Relaxed structures: Fm-3m BaO(100) on R-3m Ba3Nb2O8(01-12)

6 cells of BaO(100) on 2 of Ba3Nb2O8(01-12), with [011] along [01-1-1]; the film is strained by +2.6% and +1.5% in the plane and −1.1% along its normal. The learned potential PET-MAD placed the film on the substrate, for up to three pairs of terminations. DFT then relaxed up to 6 Å on each side of the interface, with the rest of the substrate held and the rest of the film rigid, and the same atoms of each slab alone.

The interface (66 Ba, 16 Nb and 106 O atoms), relaxed in r2SCAN+rVV10:
188
Lattice="0 7.9162 0 -12.0121 0 0 0 0 50.4" pbc="T T F"
O -6.554 5.894 6.575
O -0.548 5.894 6.575
Ba -8.877 4.947 7.151
Ba -2.871 4.947 7.151
O -6.55 0.85 7.542
O -0.544 0.85 7.542
Nb -6.055 7.051 7.908
Nb -0.049 7.051 7.908
O -10.221 6.821 8.376
O -4.215 6.821 8.376
O -10.353 3.398 8.74
O -4.347 3.398 8.74
O -7.542 3.591 8.872
O -1.536 3.591 8.872
Ba -8.752 1.135 9.018
Ba -2.746 1.135 9.018
O -7.221 6.671 9.32
O -1.215 6.671 9.32
Nb -11.928 3.256 9.724
Nb -5.923 3.256 9.724
O -6.07 1.651 10.622
O -0.064 1.651 10.622
Ba -8.991 5.156 10.767
Ba -2.985 5.156 10.767
O -11.775 4.549 11.04
O -5.769 4.549 11.04
O -9.079 7.822 11.376
O -3.073 7.822 11.376
Ba -6.01 7.215 11.731
Ba -0.004 7.215 11.731
O -8.968 2.883 11.932
O -2.962 2.883 11.932
Nb -9.009 1.216 12.697
Nb -3.003 1.216 12.697
O -10.517 5.683 13.409
O -7.501 5.683 13.409
O -4.511 5.683 13.409
O -1.495 5.683 13.409
Ba -6.006 3.359 13.581
Ba 0 3.359 13.581
O -10.517 1.036 13.753
O -7.501 1.036 13.753
O -4.511 1.036 13.753
O -1.495 1.036 13.753
Nb -9.009 5.503 14.465
Nb -3.003 5.503 14.465
O -9.009 3.849 15.271
O -3.003 3.849 15.271
Ba -6.006 7.45 15.445
Ba 0 7.45 15.445
O -9.009 6.827 15.757
O -3.003 6.827 15.757
O -6.006 2.17 16.081
O 0 2.17 16.081
Ba -9.009 1.547 16.393
Ba -3.003 1.547 16.393
O -6.006 5.148 16.567
O 0 5.148 16.567
Nb -6.006 3.494 17.373
Nb 0 3.494 17.373
O -10.504 0.045 18.085
O -7.514 0.045 18.085
O -4.498 0.045 18.085
O -1.508 0.045 18.085
Ba -9.009 5.638 18.257
Ba -3.003 5.638 18.257
O -10.504 3.314 18.429
O -7.514 3.314 18.429
O -4.498 3.314 18.429
O -1.508 3.314 18.429
Nb -6.006 7.781 19.141
Nb 0 7.781 19.141
O -12.011 6.115 19.894
O -6.074 6.152 19.984
Ba -3.054 1.831 20.097
Ba -8.981 1.74 20.168
O -6.066 1.209 20.401
O -11.855 1.173 20.467
O -9.191 4.421 20.829
O -2.926 4.466 20.781
Ba -0.046 3.868 21.041
O -2.955 7.397 21.09
Ba -6.09 3.836 21.186
O -9.193 7.341 21.568
Nb -2.965 5.822 22.04
Nb -9.066 5.62 22.244
O -7.94 2.144 22.609
O -4.553 2.143 22.704
O -1.476 2.148 22.685
Ba -6.142 7.798 22.743
Ba -11.879 7.852 22.844
O -4.564 5.613 22.943
O -7.397 5.389 23.005
O -1.371 5.61 22.968
O -10.579 5.38 23.289
Nb -3.012 1.834 23.696
O -10.537 1.754 24.307
Nb -8.643 1.809 24.304
O -2.985 0.135 24.375
O -7.756 0.249 24.77
Ba -0.356 4.022 24.76
Ba -5.574 4.22 24.845
O -2.998 3.172 24.969
O -7.999 3.157 25.366
Ba -3.045 7.189 27.048
O -0.685 4.803 27.105
O -5.21 4.923 27.198
Ba -7.272 6.831 27.271
Ba -11.011 7.021 27.49
O -1.125 0.927 27.608
O -4.779 1.088 27.624
Ba -10.591 3.012 27.573
Ba -2.815 2.956 27.587
Ba -6.863 2.631 27.689
O -8.994 0.937 27.757
O -9.164 5.185 27.763
O -10.947 2.978 30.145
Ba -4.934 4.965 30.102
Ba -4.884 0.857 30.215
Ba -0.944 0.978 30.188
O -6.982 2.957 30.228
O -2.938 3.055 30.222
Ba -0.935 4.978 30.164
O -2.971 6.839 30.154
O -11.062 6.948 30.172
O -6.918 6.924 30.155
Ba -8.943 0.886 30.293
Ba -8.897 4.941 30.257
O -8.943 0.974 32.934
O -4.939 0.974 32.934
O -0.935 0.974 32.934
Ba -10.945 2.953 32.934
Ba -6.941 2.953 32.934
Ba -2.937 2.953 32.934
O -8.943 4.933 32.934
O -4.939 4.933 32.934
O -0.935 4.933 32.934
Ba -10.945 6.912 32.934
Ba -6.941 6.912 32.934
Ba -2.937 6.912 32.934
Ba -8.943 0.974 35.662
Ba -4.939 0.974 35.662
Ba -0.935 0.974 35.662
O -10.945 2.953 35.662
O -6.941 2.953 35.662
O -2.937 2.953 35.662
Ba -8.943 4.933 35.662
Ba -4.939 4.933 35.662
Ba -0.935 4.933 35.662
O -10.945 6.912 35.662
O -6.941 6.912 35.662
O -2.937 6.912 35.662
O -8.943 0.974 38.391
O -4.939 0.974 38.391
O -0.935 0.974 38.391
Ba -10.945 2.953 38.391
Ba -6.941 2.953 38.391
Ba -2.937 2.953 38.391
O -8.943 4.933 38.391
O -4.939 4.933 38.391
O -0.935 4.933 38.391
Ba -10.945 6.912 38.391
Ba -6.941 6.912 38.391
Ba -2.937 6.912 38.391
Ba -8.94 0.979 41.135
Ba -4.936 0.979 41.135
Ba -0.932 0.979 41.135
Ba -8.94 4.937 41.135
Ba -4.936 4.937 41.135
Ba -0.932 4.937 41.135
O -10.959 2.957 41.191
O -6.955 2.957 41.191
O -2.951 2.957 41.191
O -10.959 6.915 41.191
O -6.955 6.915 41.191
O -2.951 6.915 41.191
O -8.952 0.964 43.698
O -4.948 0.964 43.698
O -0.944 0.964 43.698
O -8.952 4.922 43.698
O -4.948 4.922 43.698
O -0.944 4.922 43.698
Ba -10.948 2.953 43.819
Ba -6.944 2.953 43.819
Ba -2.94 2.953 43.819
Ba -10.948 6.911 43.819
Ba -6.944 6.911 43.819
Ba -2.94 6.911 43.819

The strained slab of Fm-3m BaO(100) alone (42 Ba and 42 O atoms), relaxed in r2SCAN+rVV10:
84
Lattice="0 7.9162 0 -12.0121 0 0 0 0 30.24" pbc="T T F"
Ba -10.937 2.949 6.976
Ba -6.933 2.946 6.977
Ba -2.927 2.944 6.977
Ba -10.934 6.906 6.976
Ba -6.93 6.906 6.976
Ba -2.928 6.902 6.977
O -9.032 0.972 7.097
O -5.032 0.972 7.097
O -1.026 0.971 7.097
O -9.035 4.93 7.097
O -5.028 4.933 7.097
O -1.026 4.928 7.097
O -10.947 2.948 9.586
O -2.939 2.948 9.587
O -6.942 2.95 9.587
O -10.946 6.906 9.586
O -6.943 6.908 9.587
O -2.937 6.906 9.587
Ba -8.939 0.972 9.657
Ba -4.934 0.972 9.658
Ba -0.93 0.972 9.657
Ba -8.938 4.931 9.657
Ba -4.935 4.929 9.658
Ba -0.93 4.931 9.658
O -8.939 0.969 12.4
O -4.935 0.969 12.4
O -0.931 0.969 12.4
Ba -10.941 2.948 12.4
Ba -6.937 2.948 12.4
Ba -2.933 2.948 12.4
O -8.939 4.927 12.4
O -4.935 4.927 12.4
O -0.931 4.927 12.4
Ba -10.941 6.906 12.4
Ba -6.937 6.906 12.4
Ba -2.933 6.906 12.4
Ba -8.939 0.969 15.128
Ba -4.935 0.969 15.128
Ba -0.931 0.969 15.128
O -10.941 2.948 15.128
O -6.937 2.948 15.128
O -2.933 2.948 15.128
Ba -8.939 4.927 15.128
Ba -4.935 4.927 15.128
Ba -0.931 4.927 15.128
O -10.941 6.906 15.128
O -6.937 6.906 15.128
O -2.933 6.906 15.128
O -8.939 0.969 17.857
O -4.935 0.969 17.857
O -0.931 0.969 17.857
Ba -10.941 2.948 17.857
Ba -6.937 2.948 17.857
Ba -2.933 2.948 17.857
O -8.939 4.927 17.857
O -4.935 4.927 17.857
O -0.931 4.927 17.857
Ba -10.941 6.906 17.857
Ba -6.937 6.906 17.857
Ba -2.933 6.906 17.857
Ba -8.936 0.974 20.601
Ba -4.932 0.974 20.601
Ba -0.928 0.974 20.601
Ba -8.936 4.932 20.601
Ba -4.932 4.932 20.601
Ba -0.928 4.932 20.601
O -10.955 2.952 20.657
O -6.951 2.952 20.657
O -2.947 2.952 20.657
O -10.955 6.91 20.657
O -6.951 6.91 20.657
O -2.947 6.91 20.657
O -8.948 0.959 23.164
O -4.944 0.959 23.164
O -0.94 0.959 23.164
O -8.948 4.917 23.164
O -4.944 4.917 23.164
O -0.94 4.917 23.164
Ba -10.944 2.948 23.285
Ba -6.94 2.948 23.285
Ba -2.936 2.948 23.285
Ba -10.944 6.906 23.285
Ba -6.94 6.906 23.285
Ba -2.936 6.906 23.285
